Relaxed structures: P6/mmm HfB2(10-11) on Amm2 BaTiO3(100)

6 cells of HfB2(10-11) on 5 of BaTiO3(100), with [10-1-2] along [031]; the film is strained by +1.7% and −4.4% in the plane and +0.5% along its normal. The learned potential PET-MAD placed the film on the substrate, for up to three pairs of terminations. DFT then relaxed up to 6 Å on each side of the interface, with the rest of the substrate held and the rest of the film rigid, and the same atoms of each slab alone.

The interface (72 B, 25 Ba, 36 Hf, 75 O and 25 Ti atoms), relaxed in r2SCAN+rVV10:
233
Lattice="-8.0162 4.0134 0 -4.0345 -8.0268 0 0 0 44.8" pbc="T T F"
O -5.98 -5.962 6.766
Ba -8.033 -4.016 6.813
Ba -4.02 -4.016 6.813
O -9.983 -1.949 6.766
O -5.97 -1.949 6.766
O -1.956 -1.949 6.766
Ba -8.022 -0.002 6.813
Ba -4.009 -0.002 6.813
O -5.959 2.065 6.766
Ba -8.012 4.011 6.813
Ti -6.064 -6.054 8.658
O -7.977 -5.98 8.672
O -3.964 -5.98 8.672
O -10.003 -3.945 8.672
O -5.99 -3.945 8.672
Ti -10.067 -2.04 8.658
O -7.966 -1.967 8.672
Ti -6.053 -2.04 8.658
O -3.953 -1.967 8.672
Ti -2.04 -2.04 8.658
O -9.992 0.068 8.672
O -5.979 0.068 8.672
O -1.966 0.068 8.672
O -7.956 2.046 8.672
Ti -6.043 1.973 8.658
O -5.981 -5.965 10.701
Ba -12.045 -4.01 10.709
Ba -8.031 -4.01 10.709
Ba -4.018 -4.01 10.709
O -9.984 -1.951 10.701
O -5.971 -1.951 10.701
O -1.958 -1.951 10.701
Ba -8.021 0.003 10.709
Ba -4.007 0.003 10.709
O -5.96 2.062 10.701
Ti -6.077 -6.061 12.671
O -7.961 -5.971 12.671
O -3.948 -5.971 12.671
O -9.995 -3.932 12.671
O -5.982 -3.932 12.671
Ti -10.08 -2.048 12.671
O -7.951 -1.958 12.671
Ti -6.067 -2.048 12.671
O -3.937 -1.958 12.671
Ti -2.054 -2.048 12.671
O -9.985 0.081 12.671
O -5.971 0.081 12.671
O -1.958 0.081 12.671
Ti -6.056 1.965 12.671
O -7.94 2.055 12.671
O -5.981 -5.965 14.657
Ba -12.045 -4.008 14.657
Ba -8.032 -4.008 14.657
Ba -4.019 -4.008 14.657
O -9.984 -1.952 14.657
O -5.97 -1.952 14.657
O -1.957 -1.952 14.657
Ba -8.022 0.005 14.657
Ba -4.008 0.005 14.657
O -5.96 2.062 14.657
Ti -6.077 -6.061 16.642
O -7.961 -5.971 16.642
O -3.948 -5.971 16.642
O -9.995 -3.932 16.642
O -5.982 -3.932 16.642
Ti -10.08 -2.048 16.642
O -7.951 -1.958 16.642
Ti -6.067 -2.048 16.642
O -3.937 -1.958 16.642
Ti -2.054 -2.048 16.642
O -9.985 0.081 16.642
O -5.971 0.081 16.642
O -1.958 0.081 16.642
Ti -6.056 1.965 16.642
O -7.94 2.055 16.642
O -5.981 -5.965 18.628
Ba -12.045 -4.008 18.628
Ba -8.032 -4.008 18.628
Ba -4.019 -4.008 18.628
O -9.984 -1.952 18.628
O -5.97 -1.952 18.628
O -1.957 -1.952 18.628
Ba -8.022 0.005 18.628
Ba -4.008 0.005 18.628
O -5.96 2.062 18.628
Ti -6.105 -6.075 20.566
O -7.963 -5.957 20.635
O -3.934 -5.971 20.618
O -9.987 -3.939 20.59
O -5.991 -3.899 20.634
Ti -10.104 -2.053 20.599
Ti -6.065 -2.026 20.64
O -3.939 -1.95 20.628
O -7.928 -1.927 20.614
O -5.945 0.106 20.64
O -1.963 0.099 20.609
O -7.937 2.049 20.593
Ti -6.057 1.977 20.567
Ti -2.046 -2.074 20.669
O -9.989 0.07 20.651
O -5.946 -5.985 22.523
Ba -7.949 -3.837 22.642
O -9.926 -2.075 22.574
O -1.954 -1.921 22.6
O -6.056 2.128 22.571
Ba -8.028 3.976 22.614
Ba -4.074 -3.878 22.668
O -6.002 -1.921 22.709
Ba -3.981 -0.111 22.651
Ba -8.005 0.017 22.656
O -7.989 -5.956 24.23
O -4.007 -6.081 24.39
Ti -6.064 -6.027 24.361
O -2.081 -4.033 24.364
Ti -5.771 2.12 24.386
Ti -10.219 -1.872 24.453
O -6.09 0.249 24.735
O -7.965 1.97 24.718
O -5.773 -4.241 24.836
O -9.928 -4.022 24.787
Ti -1.831 -2.126 24.855
O -3.983 -2.006 24.891
O -8.098 -1.783 24.891
O -2.112 0.147 24.874
Ti -5.987 -1.679 24.953
Hf -7.307 1.265 26.737
B -1.64 -3.221 26.844
B -7.587 -5.27 26.872
Hf -5.281 -4.694 26.851
Hf -9.948 -4.078 26.905
B -6.27 -2.543 26.945
B -10.895 -1.883 26.861
Hf -8.511 -1.457 26.917
B -4.88 0.061 26.913
Hf -3.888 -2.077 27.012
Hf -2.518 0.558 26.951
B -8.258 3.465 26.952
B -4.804 1.705 27.332
B -4.121 -6.971 27.407
B -2.805 -4.314 27.433
B -7.475 -3.672 27.434
B -1.455 -1.617 27.418
B -6.127 -0.944 27.464
B -5.183 -6.447 28.835
B -8.519 -3.132 28.837
B -7.186 -0.429 28.841
B -5.843 2.231 28.821
B -3.833 -3.797 28.853
B -2.487 -1.105 28.865
Hf -10.76 -1.993 29.25
Hf -9.422 0.695 29.222
Hf -7.429 -5.346 29.253
Hf -6.087 -2.657 29.252
Hf -4.751 0.023 29.275
Hf -8.07 3.361 29.271
B -9.69 -4.213 29.547
B -8.344 -1.531 29.546
B -7.006 1.153 29.544
B -5.011 -4.872 29.558
B -3.66 -2.2 29.567
B -2.313 0.483 29.558
B -6.003 -4.375 31.025
B -10.681 -3.705 31.023
B -4.658 -1.701 31.028
B -9.34 -1.031 31.018
B -3.311 0.978 31.025
B -7.997 1.643 31.022
Hf -4.939 -6.578 31.375
Hf -3.591 -3.91 31.367
Hf -8.272 -3.24 31.371
Hf -2.245 -1.234 31.378
Hf -6.93 -0.561 31.369
Hf -5.585 2.113 31.37
B -7.18 -5.459 31.733
B -5.835 -2.784 31.733
B -10.516 -2.115 31.733
B -4.491 -0.108 31.733
B -9.171 0.561 31.733
B -7.826 3.236 31.733
B -3.518 -5.619 33.172
B -8.198 -4.951 33.172
B -2.173 -2.944 33.172
B -6.853 -2.275 33.172
B -0.828 -0.268 33.172
B -5.508 0.401 33.172
Hf -5.756 -4.501 33.519
Hf -10.436 -3.832 33.519
Hf -4.411 -1.825 33.519
Hf -9.091 -1.157 33.519
Hf -3.066 0.85 33.519
Hf -7.747 1.519 33.519
B -4.678 -6.712 33.871
B -3.334 -4.037 33.871
B -8.014 -3.368 33.871
B -1.989 -1.361 33.871
B -6.669 -0.692 33.871
B -5.324 1.983 33.871
B -5.681 -6.21 35.329
B -4.337 -3.535 35.329
B -9.017 -2.866 35.329
B -2.992 -0.859 35.329
B -7.672 -0.19 35.329
B -6.327 2.485 35.329
Hf -3.259 -5.75 35.637
Hf -7.94 -5.081 35.637
Hf -1.914 -3.074 35.637
Hf -6.595 -2.405 35.637
Hf -0.57 -0.399 35.637
Hf -5.25 0.27 35.637
B -5.526 -4.614 36.008
B -10.206 -3.945 36.008
B -4.181 -1.939 36.008
B -8.861 -1.27 36.008
B -2.836 0.737 36.008
B -7.516 1.406 36.008
B -6.569 -4.093 37.544
B -11.249 -3.424 37.544
B -5.224 -1.417 37.544
B -9.905 -0.749 37.544
B -3.879 1.258 37.544
B -8.56 1.927 37.544
Hf -5.484 -6.313 37.779
Hf -4.139 -3.637 37.779
Hf -8.82 -2.968 37.779
Hf -2.794 -0.962 37.779
Hf -7.475 -0.293 37.779
Hf -6.13 2.383 37.779
B -3.122 -5.818 38.039
B -7.802 -5.149 38.039
B -1.777 -3.142 38.039
B -6.458 -2.473 38.039
B -0.432 -0.466 38.039
B -5.113 0.203 38.039

The strained slab of P6/mmm HfB2(10-11) alone (72 B and 36 Hf atoms), relaxed in r2SCAN+rVV10:
108
Lattice="-8.0162 4.0134 0 -4.0345 -8.0268 0 0 0 25.6" pbc="T T F"
B -2.893 -5.755 7.173
B -7.574 -5.086 7.173
B -1.548 -3.079 7.173
B -6.228 -2.411 7.173
B -0.203 -0.404 7.173
B -4.884 0.265 7.173
Hf -5.245 -4.578 7.431
Hf -9.926 -3.909 7.431
Hf -3.9 -1.902 7.431
Hf -8.581 -1.233 7.431
Hf -2.555 0.773 7.431
Hf -7.236 1.442 7.431
B -4.137 -6.807 7.684
B -2.792 -4.13 7.684
B -7.473 -3.462 7.684
B -1.448 -1.455 7.684
B -6.128 -0.786 7.684
B -4.783 1.889 7.684
B -5.184 -6.283 9.198
B -3.839 -3.607 9.198
B -8.52 -2.938 9.198
B -2.494 -0.931 9.198
B -7.175 -0.263 9.198
B -5.83 2.413 9.198
Hf -7.444 -5.151 9.594
Hf -6.099 -2.475 9.594
Hf -10.779 -1.806 9.594
Hf -4.754 0.2 9.594
Hf -9.434 0.869 9.594
Hf -8.09 3.545 9.594
B -5.02 -4.69 9.907
B -9.701 -4.021 9.907
B -3.675 -2.014 9.906
B -8.356 -1.346 9.906
B -2.33 0.661 9.907
B -7.011 1.33 9.906
B -6.021 -4.189 11.377
B -10.702 -3.52 11.377
B -4.676 -1.513 11.377
B -9.357 -0.844 11.377
B -3.331 1.163 11.377
B -8.012 1.831 11.377
Hf -4.952 -6.399 11.716
Hf -3.608 -3.723 11.716
Hf -8.288 -3.054 11.716
Hf -2.263 -1.047 11.716
Hf -6.943 -0.379 11.716
Hf -5.598 2.297 11.716
B -7.198 -5.273 12.082
B -5.854 -2.598 12.082
B -10.534 -1.929 12.082
B -4.509 0.078 12.082
B -9.189 0.747 12.082
B -7.844 3.422 12.082
B -3.536 -5.433 13.521
B -8.216 -4.765 13.521
B -2.191 -2.758 13.521
B -6.871 -2.089 13.521
B -0.846 -0.082 13.521
B -5.527 0.587 13.521
Hf -5.774 -4.315 13.868
Hf -10.455 -3.646 13.868
Hf -4.429 -1.639 13.868
Hf -9.11 -0.971 13.868
Hf -3.084 1.036 13.868
Hf -7.765 1.705 13.868
B -4.697 -6.526 14.221
B -3.352 -3.851 14.221
B -8.032 -3.182 14.221
B -2.007 -1.175 14.221
B -6.688 -0.506 14.221
B -5.343 2.169 14.221
B -5.7 -6.024 15.679
B -4.355 -3.349 15.679
B -9.035 -2.68 15.679
B -3.01 -0.673 15.679
B -7.69 -0.004 15.679
B -6.346 2.671 15.679
Hf -3.277 -5.564 15.987
Hf -7.958 -4.895 15.987
Hf -1.933 -2.888 15.987
Hf -6.613 -2.219 15.987
Hf -0.588 -0.213 15.987
Hf -5.268 0.456 15.987
B -5.544 -4.428 16.358
B -10.224 -3.759 16.358
B -4.199 -1.753 16.358
B -8.88 -1.084 16.358
B -2.854 0.923 16.358
B -7.535 1.592 16.358
B -6.587 -3.907 17.894
B -11.268 -3.238 17.894
B -5.242 -1.231 17.894
B -9.923 -0.563 17.894
B -3.897 1.444 17.894
B -8.578 2.113 17.894
Hf -5.502 -6.127 18.128
Hf -4.157 -3.451 18.128
Hf -8.838 -2.782 18.128
Hf -2.813 -0.776 18.128
Hf -7.493 -0.107 18.128
Hf -6.148 2.569 18.128
B -3.14 -5.632 18.389
B -7.821 -4.963 18.389
B -1.795 -2.956 18.389
B -6.476 -2.287 18.389
B -0.45 -0.28 18.389
B -5.131 0.388 18.389

The interface (72 B, 25 Ba, 36 Hf, 75 O and 25 Ti atoms), relaxed in r2SCAN+rVV10:
233
Lattice="-8.0162 4.0134 0 -4.0345 -8.0268 0 0 0 46.08" pbc="T T F"
O -7.891 -5.929 7.006
O -3.878 -5.929 7.006
O -9.95 -3.867 7.008
O -5.936 -3.867 7.008
O -7.881 -1.916 7.006
O -3.867 -1.916 7.006
O -9.939 0.146 7.008
O -5.926 0.146 7.008
O -1.912 0.146 7.008
O -7.87 2.098 7.006
Ti -6.092 -6.077 7.127
Ti -10.095 -2.063 7.127
Ti -6.081 -2.063 7.127
Ti -2.068 -2.063 7.127
Ti -6.071 1.95 7.127
Ba -12.043 -4.007 8.924
Ba -8.029 -4.007 8.924
Ba -4.016 -4.007 8.924
Ba -8.018 0.006 8.924
Ba -4.005 0.006 8.924
O -5.973 -5.959 9.006
O -9.976 -1.945 9.006
O -5.963 -1.945 9.006
O -1.949 -1.945 9.006
O -5.952 2.068 9.006
Ti -6.096 -6.079 11.009
O -7.94 -5.962 10.992
O -3.927 -5.962 10.992
O -9.984 -3.913 10.993
O -5.971 -3.913 10.993
Ti -10.099 -2.066 11.009
Ti -6.086 -2.066 11.009
Ti -2.073 -2.066 11.009
O -7.93 -1.949 10.992
O -3.916 -1.949 10.992
O -9.974 0.1 10.993
O -5.96 0.1 10.993
O -1.947 0.1 10.993
Ti -6.075 1.947 11.009
O -7.919 2.064 10.992
O -5.981 -5.965 12.974
Ba -12.045 -4.008 12.974
Ba -8.032 -4.008 12.974
Ba -4.019 -4.008 12.974
O -9.984 -1.952 12.974
O -5.97 -1.952 12.974
O -1.957 -1.952 12.974
Ba -8.022 0.005 12.974
Ba -4.008 0.005 12.974
O -5.96 2.062 12.974
Ti -6.077 -6.061 14.959
O -7.961 -5.971 14.959
O -3.948 -5.971 14.959
O -9.995 -3.932 14.959
O -5.982 -3.932 14.959
Ti -10.08 -2.048 14.959
O -7.951 -1.958 14.959
Ti -6.067 -2.048 14.959
O -3.937 -1.958 14.959
Ti -2.054 -2.048 14.959
O -9.985 0.081 14.959
O -5.971 0.081 14.959
O -1.958 0.081 14.959
Ti -6.056 1.965 14.959
O -7.94 2.055 14.959
O -5.981 -5.965 16.945
Ba -12.045 -4.008 16.945
Ba -8.032 -4.008 16.945
Ba -4.019 -4.008 16.945
O -9.984 -1.952 16.945
O -5.97 -1.952 16.945
O -1.957 -1.952 16.945
Ba -8.022 0.005 16.945
Ba -4.008 0.005 16.945
O -5.96 2.062 16.945
Ti -6.077 -6.061 18.931
O -7.961 -5.971 18.931
O -3.948 -5.971 18.931
O -9.995 -3.932 18.931
O -5.982 -3.932 18.931
Ti -10.08 -2.048 18.931
O -7.951 -1.958 18.931
Ti -6.067 -2.048 18.931
O -3.937 -1.958 18.931
Ti -2.054 -2.048 18.931
O -9.985 0.081 18.931
O -5.971 0.081 18.931
O -1.958 0.081 18.931
Ti -6.056 1.965 18.931
O -7.94 2.055 18.931
Ba -8.018 -3.999 20.93
Ba -3.994 -3.932 20.924
O -6 -1.97 20.873
O -1.964 -1.949 20.874
Ba -7.976 0.031 20.929
Ba -4.034 -0.009 20.93
O -5.941 2.091 20.88
Ba -8.011 3.959 20.927
O -5.947 -5.971 20.951
O -10.029 -1.956 20.961
Ti -6.02 -6 22.783
Ti -9.998 -2.025 22.793
O -3.978 -1.96 22.878
O -5.977 0.078 22.919
O -7.984 2.039 22.898
O -7.89 -5.959 22.99
O -5.963 -3.991 22.964
O -10.033 -3.892 22.961
O -8.065 -1.956 22.983
Ti -5.951 -2.034 23.01
Ti -2.009 -2.039 23.021
O -9.997 0.015 23.02
O -1.939 0.15 23.011
Ti -6.08 1.999 23.008
O -3.958 -5.944 23.134
O -5.937 -1.954 24.782
O -2.01 -1.925 24.784
O -6.02 2.089 24.797
Ba -4.035 0.084 24.933
Ba -4.091 -7.962 25.009
Ba -7.996 -4.015 24.958
Ba -3.923 -4.028 25.018
Ba -7.966 -0.023 24.954
O -6.035 -5.793 25.718
O -9.717 -2.103 25.679
Hf -6.236 -5.569 27.691
Hf -9.674 -2.131 27.668
B -3.926 -6.715 27.946
B -2.627 -3.961 27.919
B -7.254 -3.342 27.91
B -1.266 -1.314 27.909
B -5.965 -0.64 27.901
B -4.605 2.005 27.903
Hf -4.965 -2.805 28.207
Hf -6.918 3.168 28.222
Hf -3.604 -0.161 28.272
Hf -8.288 0.534 28.271
B -3.837 -5.061 28.417
B -8.504 -4.391 28.393
B -2.512 -2.359 28.43
B -7.195 -1.704 28.421
B -5.845 0.963 28.429
B -1.148 0.285 28.472
B -4.876 -4.563 29.905
B -9.535 -3.852 29.908
B -8.227 -1.213 29.919
B -2.175 0.83 29.934
B -3.527 -1.865 29.966
B -6.859 1.48 29.969
Hf -3.775 -6.754 30.321
Hf -2.453 -4.092 30.311
Hf -7.12 -3.424 30.303
Hf -1.106 -1.395 30.343
Hf -5.797 -0.733 30.334
Hf -4.426 1.954 30.311
B -4.708 -2.959 30.636
B -9.379 -2.285 30.649
B -6.683 3.078 30.643
B -6.04 -5.626 30.651
B -3.358 -0.267 30.668
B -8.045 0.389 30.665
B -7.039 -5.125 32.108
B -5.706 -2.456 32.106
B -10.375 -1.786 32.111
B -4.357 0.231 32.113
B -9.041 0.891 32.115
B -7.688 3.577 32.11
Hf -9.302 -3.991 32.45
Hf -4.627 -4.665 32.45
Hf -3.292 -1.982 32.459
Hf -7.968 -1.32 32.454
Hf -1.94 0.695 32.458
Hf -6.627 1.361 32.461
B -3.54 -6.88 32.818
B -2.195 -4.204 32.818
B -6.875 -3.535 32.818
B -0.85 -1.529 32.818
B -5.531 -0.86 32.818
B -4.186 1.816 32.818
B -4.558 -6.371 34.257
B -3.213 -3.696 34.257
B -7.893 -3.027 34.257
B -1.868 -1.02 34.257
B -6.549 -0.351 34.257
B -5.204 2.324 34.257
Hf -6.796 -5.253 34.604
Hf -5.451 -2.577 34.604
Hf -10.132 -1.908 34.604
Hf -4.106 0.098 34.604
Hf -8.787 0.767 34.604
Hf -7.442 3.443 34.604
B -4.374 -4.789 34.956
B -9.054 -4.12 34.956
B -3.029 -2.113 34.956
B -7.709 -1.444 34.956
B -1.684 0.562 34.956
B -6.365 1.231 34.956
B -5.377 -4.287 36.414
B -10.057 -3.618 36.414
B -4.032 -1.611 36.414
B -8.712 -0.942 36.414
B -2.687 1.065 36.414
B -7.368 1.734 36.414
Hf -4.299 -6.502 36.722
Hf -2.954 -3.826 36.722
Hf -7.635 -3.157 36.722
Hf -1.61 -1.15 36.722
Hf -6.29 -0.482 36.722
Hf -4.945 2.194 36.722
B -6.566 -5.366 37.094
B -5.221 -2.69 37.094
B -9.901 -2.021 37.094
B -3.876 -0.015 37.094
B -8.557 0.654 37.094
B -7.212 3.33 37.094
B -2.928 -5.514 38.629
B -7.609 -4.845 38.629
B -1.584 -2.838 38.629
B -6.264 -2.169 38.629
B -0.239 -0.163 38.629
B -4.919 0.506 38.629
Hf -5.179 -4.389 38.864
Hf -9.86 -3.72 38.864
Hf -3.835 -1.713 38.864
Hf -8.515 -1.044 38.864
Hf -2.49 0.962 38.864
Hf -7.17 1.631 38.864
B -4.162 -6.569 39.124
B -2.817 -3.894 39.124
B -7.498 -3.225 39.124
B -1.472 -1.218 39.124
B -6.153 -0.549 39.124
B -4.808 2.126 39.124
